Relaxed structures from a DFT study of Ag on Au's site in Au (Fm-3m)

They can include metastable forms and reference structures, such as a clean host or a free molecule. Learned potentials proposed many of the starting structures, and made any amorphous part.

A periodic cell (AgAu215), relaxed in r2SCAN:
216
Lattice="0 12.3734 12.3734 12.3734 0 12.3734 12.3734 12.3734 0" pbc="T T T"
Ag 0 0 0
Au 2.058 2.058 0
Au 4.127 4.127 0
Au 6.187 6.187 0
Au 8.246 8.246 0
Au 10.315 10.315 0
Au 2.058 0 2.058
Au 0 2.058 2.058
Au 4.123 2.062 2.062
Au 2.062 4.123 2.062
Au 6.187 4.124 2.062
Au 4.124 6.187 2.062
Au 8.249 6.186 2.062
Au 6.186 8.249 2.062
Au 10.311 8.25 2.062
Au 8.25 10.311 2.062
Au 12.373 10.315 2.058
Au 10.315 12.373 2.058
Au 4.127 0 4.127
Au 2.062 2.062 4.123
Au 6.187 2.062 4.124
Au 0 4.127 4.127
Au 4.125 4.125 4.125
Au 8.249 4.124 4.124
Au 2.062 6.187 4.124
Au 6.187 6.187 4.124
Au 10.311 6.186 4.124
Au 4.124 8.249 4.124
Au 8.249 8.249 4.125
Au 12.373 8.246 4.127
Au 6.186 10.311 4.124
Au 10.311 10.311 4.123
Au 14.436 10.311 4.123
Au 8.246 12.373 4.127
Au 12.373 12.373 4.117
Au 10.311 14.436 4.123
Au 6.187 0 6.187
Au 4.124 2.062 6.187
Au 8.249 2.062 6.186
Au 2.062 4.124 6.187
Au 6.187 4.124 6.187
Au 10.311 4.124 6.186
Au 0 6.187 6.187
Au 4.124 6.187 6.187
Au 8.249 6.187 6.187
Au 12.373 6.187 6.187
Au 2.062 8.249 6.186
Au 6.187 8.249 6.187
Au 10.311 8.249 6.187
Au 14.436 8.249 6.187
Au 4.124 10.311 6.186
Au 8.249 10.311 6.187
Au 12.373 10.312 6.184
Au 16.498 10.311 6.187
Au 6.187 12.373 6.187
Au 10.312 12.373 6.184
Au 14.435 12.373 6.184
Au 8.249 14.436 6.187
Au 12.373 14.435 6.184
Au 10.311 16.498 6.187
Au 8.246 0 8.246
Au 6.186 2.062 8.249
Au 4.124 4.124 8.249
Au 8.249 4.125 8.249
Au 12.373 4.127 8.246
Au 2.062 6.186 8.249
Au 6.187 6.187 8.249
Au 10.311 6.187 8.249
Au 14.436 6.187 8.249
Au 0 8.246 8.246
Au 4.125 8.249 8.249
Au 8.249 8.249 8.249
Au 12.373 8.249 8.249
Au 16.498 8.249 8.249
Au 6.187 10.311 8.249
Au 10.312 10.312 8.249
Au 14.435 10.312 8.249
Au 18.56 10.311 8.249
Au 4.127 12.373 8.246
Au 8.249 12.373 8.249
Au 12.373 12.373 8.248
Au 16.498 12.373 8.249
Au 6.187 14.436 8.249
Au 10.312 14.435 8.249
Au 14.435 14.435 8.249
Au 8.249 16.498 8.249
Au 12.373 16.498 8.249
Au 10.311 18.56 8.249
Au 10.311 2.062 8.25
Au 2.062 10.311 8.25
Au 10.315 0 10.315
Au 8.25 2.062 10.311
Au 12.373 2.058 10.315
Au 6.186 4.124 10.311
Au 10.311 4.123 10.311
Au 14.436 4.123 10.311
Au 4.124 6.186 10.311
Au 8.249 6.187 10.311
Au 12.373 6.184 10.312
Au 16.498 6.187 10.311
Au 6.187 8.249 10.311
Au 10.312 8.249 10.312
Au 14.435 8.249 10.312
Au 18.56 8.249 10.311
Au 2.062 8.25 10.311
Au 0 10.315 10.315
Au 4.123 10.311 10.311
Au 8.249 10.312 10.312
Au 12.373 10.311 10.311
Au 16.498 10.312 10.312
Au 20.624 10.311 10.311
Au 2.058 12.373 10.315
Au 6.184 12.373 10.312
Au 10.311 12.373 10.311
Au 14.436 12.373 10.311
Au 18.563 12.373 10.312
Au 4.123 14.436 10.311
Au 8.249 14.435 10.312
Au 12.373 14.436 10.311
Au 16.498 14.435 10.312
Au 6.187 16.498 10.311
Au 10.312 16.498 10.312
Au 14.435 16.498 10.312
Au 8.249 18.56 10.311
Au 12.373 18.563 10.312
Au 10.311 20.624 10.311
Au 10.315 2.058 12.373
Au 8.246 4.127 12.373
Au 12.373 4.117 12.373
Au 6.187 6.187 12.373
Au 10.312 6.184 12.373
Au 14.435 6.184 12.373
Au 4.127 8.246 12.373
Au 8.249 8.249 12.373
Au 12.373 8.248 12.373
Au 16.498 8.249 12.373
Au 2.058 10.315 12.373
Au 6.184 10.312 12.373
Au 10.311 10.311 12.373
Au 14.436 10.311 12.373
Au 18.563 10.312 12.373
Au 4.117 12.373 12.373
Au 8.248 12.373 12.373
Au 12.373 12.373 12.373
Au 16.499 12.373 12.373
Au 20.63 12.373 12.373
Au 6.184 14.435 12.373
Au 10.311 14.436 12.373
Au 14.436 14.436 12.373
Au 18.563 14.435 12.373
Au 8.249 16.498 12.373
Au 12.373 16.499 12.373
Au 16.498 16.498 12.373
Au 10.312 18.563 12.373
Au 14.435 18.563 12.373
Au 12.373 20.63 12.373
Au 10.311 4.123 14.436
Au 8.249 6.187 14.436
Au 12.373 6.184 14.435
Au 6.187 8.249 14.436
Au 10.312 8.249 14.435
Au 14.435 8.249 14.435
Au 4.123 10.311 14.436
Au 8.249 10.312 14.435
Au 12.373 10.311 14.436
Au 16.498 10.312 14.435
Au 6.184 12.373 14.435
Au 10.311 12.373 14.436
Au 14.436 12.373 14.436
Au 18.563 12.373 14.435
Au 8.249 14.435 14.435
Au 12.373 14.436 14.436
Au 16.498 14.435 14.435
Au 20.624 14.436 14.436
Au 10.312 16.498 14.435
Au 14.435 16.498 14.435
Au 18.56 16.498 14.436
Au 12.373 18.563 14.435
Au 16.498 18.56 14.436
Au 14.436 20.624 14.436
Au 10.311 6.187 16.498
Au 8.249 8.249 16.498
Au 12.373 8.249 16.498
Au 6.187 10.311 16.498
Au 10.312 10.312 16.498
Au 14.435 10.312 16.498
Au 8.249 12.373 16.498
Au 12.373 12.373 16.499
Au 16.498 12.373 16.498
Au 10.312 14.435 16.498
Au 14.435 14.435 16.498
Au 18.56 14.436 16.498
Au 12.373 16.498 16.498
Au 16.498 16.498 16.498
Au 20.622 16.498 16.498
Au 14.436 18.56 16.498
Au 18.56 18.56 16.498
Au 16.498 20.622 16.498
Au 10.311 8.249 18.56
Au 8.249 10.311 18.56
Au 12.373 10.312 18.563
Au 10.312 12.373 18.563
Au 14.435 12.373 18.563
Au 12.373 14.435 18.563
Au 16.498 14.436 18.56
Au 14.436 16.498 18.56
Au 18.56 16.498 18.56
Au 16.498 18.56 18.56
Au 20.623 18.56 18.56
Au 18.56 20.623 18.56
Au 10.311 10.311 20.624
Au 12.373 12.373 20.63
Au 14.436 14.436 20.624
Au 16.498 16.498 20.622
Au 18.56 18.56 20.623
Au 20.622 20.622 20.622
